Relaxed structures from a DFT study of AlCl3 adsorbed on fluorinated anatase TiO2(101), with 5.2 terminal F and 5.2 bridging F per nm²

They can include metastable forms and reference structures, such as a clean host or a free molecule. Learned potentials proposed many of the starting structures, and made any amorphous part.

A slab (AlCl3F24O84Ti48), relaxed in r2SCAN+rVV10 with the first 42 atoms held:
160
Lattice="11.3252 0 0 0 10.2475 0 0 0 36" pbc="T T F"
F 3.767 3.546 5.002
F 7.538 3.544 5.002
F 11.314 3.545 5
F 1.879 8.669 5.002
F 5.65 8.667 5.001
F 9.429 8.669 5.001
F 3.764 1.224 6.089
F 7.542 1.224 6.09
F 11.317 1.224 6.089
F 1.877 6.347 6.089
F 5.652 6.347 6.089
F 9.429 6.348 6.089
Ti 3.766 3.128 6.697
Ti 7.542 3.128 6.697
Ti 11.317 3.127 6.695
Ti 1.878 8.25 6.697
Ti 5.652 8.25 6.696
Ti 9.428 8.251 6.696
O 1.878 3.411 6.979
O 5.653 3.412 6.982
O 9.428 3.411 6.98
O 3.765 8.535 6.982
O 7.541 8.535 6.98
O 11.316 8.536 6.98
O 3.765 4.921 7.495
O 7.541 4.921 7.494
O 11.316 4.92 7.494
O 1.878 10.044 7.495
O 5.653 10.044 7.493
O 9.428 10.045 7.494
Ti 3.766 0.142 7.724
Ti 7.541 0.141 7.724
Ti 11.317 0.142 7.724
Ti 1.879 5.265 7.725
Ti 5.654 5.265 7.725
Ti 9.43 5.266 7.725
O 3.767 1.957 8.402
O 7.542 1.957 8.403
O 11.316 1.958 8.403
O 1.879 7.081 8.402
O 5.655 7.081 8.403
O 9.43 7.081 8.403
O 1.878 4.924 9.567
O 5.653 4.925 9.567
O 9.429 4.924 9.567
O 3.766 10.049 9.568
O 7.54 10.048 9.568
O 11.316 10.048 9.568
Ti 3.767 1.675 10.264
Ti 7.541 1.674 10.264
Ti 11.316 1.681 10.267
Ti 1.88 6.799 10.265
Ti 5.654 6.799 10.265
Ti 9.427 6.799 10.265
O 1.879 2.018 10.468
O 5.654 2.018 10.469
O 9.429 2.018 10.469
O 3.766 7.144 10.467
O 7.542 7.144 10.468
O 11.316 7.144 10.467
O 3.766 3.509 11.023
O 7.541 3.509 11.023
O 11.316 3.508 11.024
O 1.878 8.633 11.025
O 5.654 8.632 11.027
O 9.43 8.633 11.025
Ti 1.881 3.854 11.221
Ti 5.654 3.854 11.223
Ti 9.427 3.854 11.222
Ti 3.767 8.979 11.224
Ti 7.541 8.979 11.225
Ti 11.316 8.982 11.208
O 3.765 0.589 11.908
O 7.542 0.589 11.908
O 11.317 0.587 11.909
O 1.881 5.711 11.905
O 5.654 5.713 11.906
O 9.427 5.711 11.906
O 1.878 3.553 13.094
O 5.654 3.555 13.093
O 9.429 3.553 13.094
O 3.765 8.68 13.096
O 7.542 8.679 13.096
O 11.316 8.676 13.092
Ti 3.768 0.284 13.776
Ti 7.54 0.284 13.776
Ti 11.316 0.293 13.78
Ti 1.883 5.406 13.774
Ti 5.654 5.409 13.774
Ti 9.424 5.406 13.775
O 1.878 0.632 13.982
O 5.654 0.632 13.977
O 9.429 0.632 13.982
O 3.767 5.758 13.975
O 7.541 5.758 13.975
O 11.316 5.757 13.966
O 3.766 2.122 14.535
O 7.541 2.122 14.535
O 11.316 2.119 14.542
O 1.876 7.244 14.533
O 5.654 7.244 14.544
O 9.431 7.244 14.533
Ti 11.316 7.588 14.703
Ti 1.882 2.458 14.752
Ti 5.654 2.457 14.754
Ti 9.425 2.458 14.753
Ti 3.767 7.582 14.757
Ti 7.54 7.582 14.757
O 1.881 4.347 15.43
O 5.654 4.345 15.427
O 9.427 4.347 15.429
O 3.769 9.471 15.434
O 7.538 9.471 15.434
O 11.316 9.456 15.429
O 1.886 2.192 16.611
O 5.654 2.19 16.607
O 9.421 2.192 16.611
O 3.752 7.314 16.608
O 7.555 7.314 16.608
O 11.316 7.284 16.597
Ti 1.897 4.026 17.263
Ti 5.654 4.037 17.26
Ti 9.411 4.027 17.264
Ti 3.77 9.147 17.264
Ti 7.538 9.148 17.264
Ti 11.316 9.192 17.273
O 3.765 4.366 17.505
O 7.542 4.366 17.505
O 11.316 4.393 17.479
O 1.885 9.483 17.525
O 5.654 9.496 17.509
O 9.422 9.483 17.524
O 11.316 0.749 18.015
O 3.765 0.755 18.043
O 7.542 0.755 18.043
O 5.654 5.88 18.018
O 1.883 5.875 18.058
O 9.424 5.874 18.057
Ti 11.318 6.194 18.176
Ti 1.892 1.03 18.348
Ti 5.654 1.035 18.341
Ti 9.415 1.03 18.348
Ti 3.773 6.156 18.371
Ti 7.537 6.156 18.371
F 1.857 2.942 18.906
F 5.654 2.941 18.904
F 9.45 2.942 18.906
F 3.817 8.043 18.913
F 7.492 8.043 18.913
F 11.316 8.063 18.864
F 1.867 0.627 20.033
F 5.653 0.608 20.026
F 9.44 0.627 20.032
F 3.824 5.642 20.025
F 7.484 5.643 20.026
F 11.315 5.778 20.026
Cl 1.771 7.748 21.509
Cl 9.537 7.752 21.506
Al 11.315 6.625 21.677
Cl 11.315 4.997 22.982

A slab (AlCl3F24O84Ti48), relaxed in r2SCAN+rVV10 with the first 42 atoms held:
160
Lattice="11.3252 0 0 0 10.2475 0 0 0 36" pbc="T T F"
F 3.767 3.546 5.002
F 7.538 3.544 5.002
F 11.314 3.545 5
F 1.879 8.669 5.002
F 5.65 8.667 5.001
F 9.429 8.669 5.001
F 3.764 1.224 6.089
F 7.542 1.224 6.09
F 11.317 1.224 6.089
F 1.877 6.347 6.089
F 5.652 6.347 6.089
F 9.429 6.348 6.089
Ti 3.766 3.128 6.697
Ti 7.542 3.128 6.697
Ti 11.317 3.127 6.695
Ti 1.878 8.25 6.697
Ti 5.652 8.25 6.696
Ti 9.428 8.251 6.696
O 1.878 3.411 6.979
O 5.653 3.412 6.982
O 9.428 3.411 6.98
O 3.765 8.535 6.982
O 7.541 8.535 6.98
O 11.316 8.536 6.98
O 3.765 4.921 7.495
O 7.541 4.921 7.494
O 11.316 4.92 7.494
O 1.878 10.044 7.495
O 5.653 10.044 7.493
O 9.428 10.045 7.494
Ti 3.766 0.142 7.724
Ti 7.541 0.141 7.724
Ti 11.317 0.142 7.724
Ti 1.879 5.265 7.725
Ti 5.654 5.265 7.725
Ti 9.43 5.266 7.725
O 3.767 1.957 8.402
O 7.542 1.957 8.403
O 11.316 1.958 8.403
O 1.879 7.081 8.402
O 5.655 7.081 8.403
O 9.43 7.081 8.403
O 1.878 4.925 9.567
O 5.654 4.924 9.569
O 9.429 4.925 9.568
O 3.767 10.049 9.567
O 7.54 10.048 9.567
O 11.316 10.049 9.567
Ti 3.766 1.676 10.265
Ti 7.543 1.675 10.265
Ti 11.316 1.676 10.264
Ti 1.878 6.8 10.265
Ti 5.655 6.805 10.268
Ti 9.43 6.798 10.265
O 1.879 2.02 10.466
O 5.654 2.021 10.467
O 9.429 2.02 10.468
O 3.767 7.143 10.468
O 7.542 7.143 10.468
O 11.316 7.143 10.468
O 3.768 3.509 11.024
O 7.541 3.509 11.027
O 11.317 3.509 11.027
O 1.879 8.633 11.024
O 5.654 8.632 11.025
O 9.429 8.633 11.025
Ti 1.878 3.855 11.223
Ti 5.655 3.858 11.209
Ti 9.43 3.855 11.227
Ti 3.765 8.979 11.221
Ti 7.544 8.979 11.223
Ti 11.316 8.979 11.223
O 3.766 0.589 11.906
O 7.544 0.587 11.906
O 11.317 0.59 11.906
O 1.879 5.713 11.906
O 5.656 5.711 11.909
O 9.427 5.713 11.908
O 1.882 3.555 13.094
O 5.653 3.553 13.094
O 9.43 3.557 13.097
O 3.767 8.679 13.094
O 7.541 8.678 13.096
O 11.317 8.681 13.094
Ti 3.764 0.285 13.775
Ti 7.548 0.281 13.776
Ti 11.317 0.286 13.774
Ti 1.877 5.411 13.774
Ti 5.655 5.418 13.781
Ti 9.43 5.407 13.777
O 1.88 0.639 13.972
O 5.655 0.635 13.969
O 9.431 0.633 13.977
O 3.767 5.757 13.979
O 7.542 5.757 13.982
O 11.316 5.758 13.976
O 3.771 2.12 14.545
O 7.542 2.122 14.527
O 11.316 2.122 14.544
O 1.878 7.246 14.536
O 5.654 7.244 14.541
O 9.43 7.247 14.537
Ti 5.658 2.466 14.705
Ti 3.763 7.583 14.75
Ti 1.878 2.462 14.752
Ti 9.43 2.458 14.762
Ti 7.546 7.584 14.757
Ti 11.315 7.583 14.754
O 5.658 4.335 15.431
O 9.429 4.347 15.438
O 1.873 4.35 15.427
O 3.76 9.47 15.427
O 7.546 9.473 15.434
O 11.321 9.47 15.428
O 1.882 2.199 16.607
O 5.684 2.167 16.602
O 9.408 2.187 16.611
O 3.763 7.316 16.608
O 7.549 7.315 16.612
O 11.313 7.315 16.609
Ti 1.875 4.038 17.26
Ti 9.431 4.021 17.268
Ti 5.656 4.067 17.274
Ti 7.559 9.146 17.269
Ti 3.754 9.155 17.261
Ti 11.315 9.161 17.262
O 7.545 4.348 17.544
O 3.761 4.381 17.497
O 11.317 4.375 17.51
O 1.879 9.484 17.515
O 5.657 9.518 17.475
O 9.427 9.495 17.507
O 3.763 0.758 18.015
O 11.321 0.759 18.013
O 1.878 5.887 18.041
O 5.659 5.874 18.022
O 9.425 5.876 18.047
O 7.543 0.746 18.097
Ti 5.651 1.074 18.183
Ti 1.87 1.04 18.339
Ti 3.756 6.161 18.338
Ti 11.312 6.161 18.343
Ti 9.432 1.029 18.387
Ti 7.553 6.152 18.366
F 1.879 2.94 18.906
F 5.575 2.938 18.876
F 9.499 2.918 18.916
F 3.795 8.067 18.905
F 7.524 8.056 18.906
F 11.309 8.065 18.906
F 9.549 0.507 20.031
F 1.877 0.601 20.018
F 5.577 0.62 20.014
F 3.774 5.729 20.02
F 7.534 5.735 20.046
F 11.319 5.731 20.027
Cl 7.466 2.537 21.403
Al 6.208 0.868 21.737
Cl 7.185 9.277 22.016
Cl 4.433 1.237 22.776

A slab (AlCl3F24O84Ti48), relaxed in r2SCAN+rVV10 with the first 42 atoms held:
160
Lattice="11.3252 0 0 0 10.2475 0 0 0 36" pbc="T T F"
F 3.767 3.546 5.002
F 7.538 3.544 5.002
F 11.314 3.545 5
F 1.879 8.669 5.002
F 5.65 8.667 5.001
F 9.429 8.669 5.001
F 3.764 1.224 6.089
F 7.542 1.224 6.09
F 11.317 1.224 6.089
F 1.877 6.347 6.089
F 5.652 6.347 6.089
F 9.429 6.348 6.089
Ti 3.766 3.128 6.697
Ti 7.542 3.128 6.697
Ti 11.317 3.127 6.695
Ti 1.878 8.25 6.697
Ti 5.652 8.25 6.696
Ti 9.428 8.251 6.696
O 1.878 3.411 6.979
O 5.653 3.412 6.982
O 9.428 3.411 6.98
O 3.765 8.535 6.982
O 7.541 8.535 6.98
O 11.316 8.536 6.98
O 3.765 4.921 7.495
O 7.541 4.921 7.494
O 11.316 4.92 7.494
O 1.878 10.044 7.495
O 5.653 10.044 7.493
O 9.428 10.045 7.494
Ti 3.766 0.142 7.724
Ti 7.541 0.141 7.724
Ti 11.317 0.142 7.724
Ti 1.879 5.265 7.725
Ti 5.654 5.265 7.725
Ti 9.43 5.266 7.725
O 3.767 1.957 8.402
O 7.542 1.957 8.403
O 11.316 1.958 8.403
O 1.879 7.081 8.402
O 5.655 7.081 8.403
O 9.43 7.081 8.403
O 1.876 4.925 9.567
O 5.651 4.924 9.569
O 9.425 4.925 9.568
O 3.768 10.049 9.567
O 7.542 10.048 9.566
O 11.319 10.05 9.567
Ti 3.762 1.677 10.265
Ti 7.54 1.675 10.264
Ti 11.312 1.676 10.264
Ti 1.878 6.8 10.265
Ti 5.657 6.806 10.268
Ti 9.434 6.795 10.263
O 1.876 2.02 10.466
O 5.651 2.022 10.467
O 9.425 2.02 10.468
O 3.768 7.142 10.469
O 7.545 7.14 10.468
O 11.319 7.143 10.47
O 3.764 3.509 11.026
O 7.537 3.508 11.03
O 11.313 3.509 11.024
O 1.881 8.633 11.024
O 5.656 8.632 11.021
O 9.432 8.633 11.023
Ti 1.874 3.854 11.222
Ti 5.652 3.86 11.207
Ti 9.426 3.85 11.236
Ti 3.767 8.978 11.218
Ti 7.548 8.976 11.221
Ti 11.318 8.982 11.226
O 3.759 0.588 11.904
O 7.536 0.585 11.903
O 11.306 0.592 11.906
O 1.887 5.712 11.906
O 5.664 5.712 11.911
O 9.44 5.712 11.909
O 1.864 3.553 13.092
O 5.64 3.555 13.096
O 9.423 3.554 13.101
O -0.001 8.686 13.095
O 3.776 8.678 13.093
O 7.547 8.674 13.089
Ti 3.752 0.287 13.772
Ti 7.538 0.278 13.771
Ti 11.304 0.293 13.778
Ti 1.883 5.413 13.775
Ti 5.665 5.42 13.782
Ti 9.444 5.403 13.771
O 1.869 0.646 13.964
O 5.644 0.634 13.967
O 9.418 0.634 13.979
O 0.002 5.755 13.988
O 3.778 5.762 13.978
O 7.553 5.753 13.98
O 3.763 2.119 14.543
O 7.528 2.12 14.521
O 1.886 7.247 14.538
O 5.664 7.243 14.545
O 9.441 7.248 14.527
O 11.304 2.12 14.568
Ti 1.868 2.464 14.749
Ti 5.648 2.466 14.696
Ti 3.774 7.585 14.743
Ti 9.41 2.446 14.792
Ti -0.001 7.592 14.761
Ti 7.56 7.578 14.754
O 1.927 4.348 15.418
O 5.689 4.334 15.441
O 9.446 4.343 15.438
O 3.731 9.475 15.425
O 7.525 9.464 15.422
O 11.302 9.482 15.427
O 1.878 2.204 16.611
O 5.664 2.16 16.599
O 9.342 2.191 16.633
O 3.776 7.324 16.61
O 7.58 7.304 16.608
O 11.315 7.339 16.609
Ti 1.905 4.048 17.254
Ti 9.479 4.008 17.254
Ti 5.693 4.061 17.28
Ti 3.713 9.159 17.256
Ti 7.561 9.156 17.257
Ti 11.252 9.211 17.271
O 0.035 4.438 17.424
O 3.795 4.368 17.518
O 1.847 9.524 17.506
O 5.623 9.521 17.458
O 9.396 9.531 17.502
O 7.589 4.321 17.582
O 3.744 0.771 18.042
O 11.271 0.782 18.044
O 1.918 5.898 18.038
O 5.693 5.868 18.004
O 9.454 5.877 18.048
O 7.52 0.711 18.069
Ti 5.577 1.056 18.151
Ti 1.781 1.057 18.332
Ti 0.021 6.189 18.307
Ti 3.791 6.162 18.327
Ti 7.597 6.152 18.343
Ti 9.311 1.063 18.598
F 5.638 2.912 18.886
F 9.86 2.916 18.881
F 1.843 2.967 18.902
F 3.767 8.078 18.903
F 7.5 8.069 18.898
F 11.303 8.089 18.896
F 9.682 0.085 19.99
F 1.866 0.636 20.023
F 0.031 5.742 19.995
F 3.831 5.757 20.02
F 7.568 5.777 20.04
F 8.092 1.981 20.12
Cl 5.54 0.403 20.482
Al 7.096 1.723 21.509
Cl 6.166 3.501 22.056
Cl 8.039 0.518 22.914

A slab (AlCl3F24O84Ti48), relaxed in r2SCAN+rVV10 with the first 42 atoms held:
160
Lattice="11.3252 0 0 0 10.2475 0 0 0 36" pbc="T T F"
F 3.767 3.546 5.002
F 7.538 3.544 5.002
F 11.314 3.545 5
F 1.879 8.669 5.002
F 5.65 8.667 5.001
F 9.429 8.669 5.001
F 3.764 1.224 6.089
F 7.542 1.224 6.09
F 11.317 1.224 6.089
F 1.877 6.347 6.089
F 5.652 6.347 6.089
F 9.429 6.348 6.089
Ti 3.766 3.128 6.697
Ti 7.542 3.128 6.697
Ti 11.317 3.127 6.695
Ti 1.878 8.25 6.697
Ti 5.652 8.25 6.696
Ti 9.428 8.251 6.696
O 1.878 3.411 6.979
O 5.653 3.412 6.982
O 9.428 3.411 6.98
O 3.765 8.535 6.982
O 7.541 8.535 6.98
O 11.316 8.536 6.98
O 3.765 4.921 7.495
O 7.541 4.921 7.494
O 11.316 4.92 7.494
O 1.878 10.044 7.495
O 5.653 10.044 7.493
O 9.428 10.045 7.494
Ti 3.766 0.142 7.724
Ti 7.541 0.141 7.724
Ti 11.317 0.142 7.724
Ti 1.879 5.265 7.725
Ti 5.654 5.265 7.725
Ti 9.43 5.266 7.725
O 3.767 1.957 8.402
O 7.542 1.957 8.403
O 11.316 1.958 8.403
O 1.879 7.081 8.402
O 5.655 7.081 8.403
O 9.43 7.081 8.403
O 1.876 4.924 9.567
O 5.65 4.926 9.568
O 9.427 4.925 9.566
O 3.768 10.049 9.567
O 7.544 10.049 9.568
O 11.318 10.048 9.569
Ti 3.766 1.676 10.265
Ti 7.536 1.671 10.262
Ti 11.313 1.682 10.267
Ti 1.882 6.801 10.265
Ti 5.657 6.799 10.265
Ti 9.429 6.798 10.265
O 1.876 2.018 10.469
O 5.651 2.019 10.47
O 9.425 2.016 10.469
O 3.768 7.144 10.466
O 7.545 7.144 10.468
O 11.319 7.146 10.467
O 3.763 3.509 11.024
O 7.537 3.509 11.023
O 11.313 3.508 11.021
O 1.88 8.633 11.027
O 5.656 8.633 11.024
O 9.433 8.632 11.031
Ti 1.877 3.854 11.218
Ti 5.652 3.857 11.227
Ti 9.421 3.852 11.221
Ti 3.771 8.979 11.221
Ti 7.543 8.974 11.235
Ti 11.318 8.984 11.207
O 3.758 0.589 11.906
O 7.53 0.588 11.909
O 11.306 0.588 11.911
O 1.885 5.712 11.904
O 5.664 5.716 11.906
O 9.433 5.709 11.904
O 1.868 3.555 13.094
O 5.645 3.562 13.096
O 9.422 3.55 13.089
O 0.004 8.68 13.097
O 3.779 8.677 13.092
O 7.546 8.678 13.101
Ti 3.761 0.29 13.775
Ti 7.525 0.28 13.771
Ti 11.304 0.297 13.782
Ti 1.892 5.411 13.772
Ti 5.665 5.417 13.778
Ti 9.431 5.402 13.771
O 1.866 0.638 13.978
O 5.642 0.631 13.988
O 9.416 0.63 13.98
O 0 5.758 13.967
O 3.775 5.771 13.964
O 7.551 5.758 13.979
O 3.758 2.123 14.538
O 7.529 2.124 14.528
O 11.305 2.12 14.545
O 1.881 7.244 14.543
O 9.441 7.244 14.522
O 5.665 7.244 14.569
Ti 1.87 2.462 14.744
Ti 3.776 7.588 14.749
Ti 11.321 7.59 14.697
Ti 5.645 2.469 14.761
Ti 9.409 2.454 14.754
Ti 7.559 7.571 14.792
O 9.444 4.34 15.422
O 1.912 4.351 15.425
O 5.667 4.359 15.426
O 3.717 9.473 15.418
O 7.523 9.467 15.438
O 11.28 9.458 15.441
O 1.867 2.201 16.61
O 5.654 2.216 16.609
O 9.388 2.18 16.608
O 3.765 7.328 16.611
O 7.627 7.316 16.633
O 11.305 7.285 16.6
Ti 1.93 4.036 17.256
Ti 9.407 4.032 17.257
Ti 5.716 4.088 17.271
Ti 7.489 9.133 17.254
Ti 3.738 9.173 17.254
Ti 11.276 9.185 17.28
O 5.608 9.563 17.423
O 0.02 4.398 17.459
O 3.796 4.401 17.506
O 7.572 4.408 17.501
O 1.848 9.492 17.519
O 9.379 9.445 17.583
O 11.275 0.745 18.004
O 3.725 0.775 18.038
O 7.514 0.754 18.049
O 1.899 5.895 18.044
O 5.698 5.906 18.043
O 9.448 5.836 18.069
Ti 0.065 6.18 18.152
Ti 1.852 1.039 18.327
Ti 9.372 1.029 18.343
Ti 5.623 1.066 18.306
Ti 3.863 6.181 18.331
Ti 7.657 6.189 18.597
F 9.468 2.946 18.898
F 1.875 2.955 18.903
F 5.666 2.966 18.896
F 0.005 8.037 18.887
F 7.105 8.041 18.88
F 3.801 8.091 18.901
F 1.812 0.634 20.02
F 5.612 0.619 19.994
F 9.401 0.653 20.04
F 7.285 5.21 19.988
F 3.778 5.761 20.023
F 8.872 7.106 20.116
Cl 0.099 5.529 20.484
Al 9.86 6.843 21.509
Cl 10.784 8.62 22.069
Cl 8.909 5.633 22.903
